Relaxed crystal structures

Nb6Fe7 (R-3m), relaxed in PBEsol:
{"group": "R-3m", "cell": {"a": 4.802, "c": 26.32}, "sites": [["Nb", "6c", 0, 0, 0.166], ["Nb", "6c", 0, 0, 0.3482], ["Nb", "6c", 0, 0, 0.4506], ["Fe", "3a", 0, 0, 0], ["Fe", "18h", 0.1673, 0.8327, 0.9257]]}
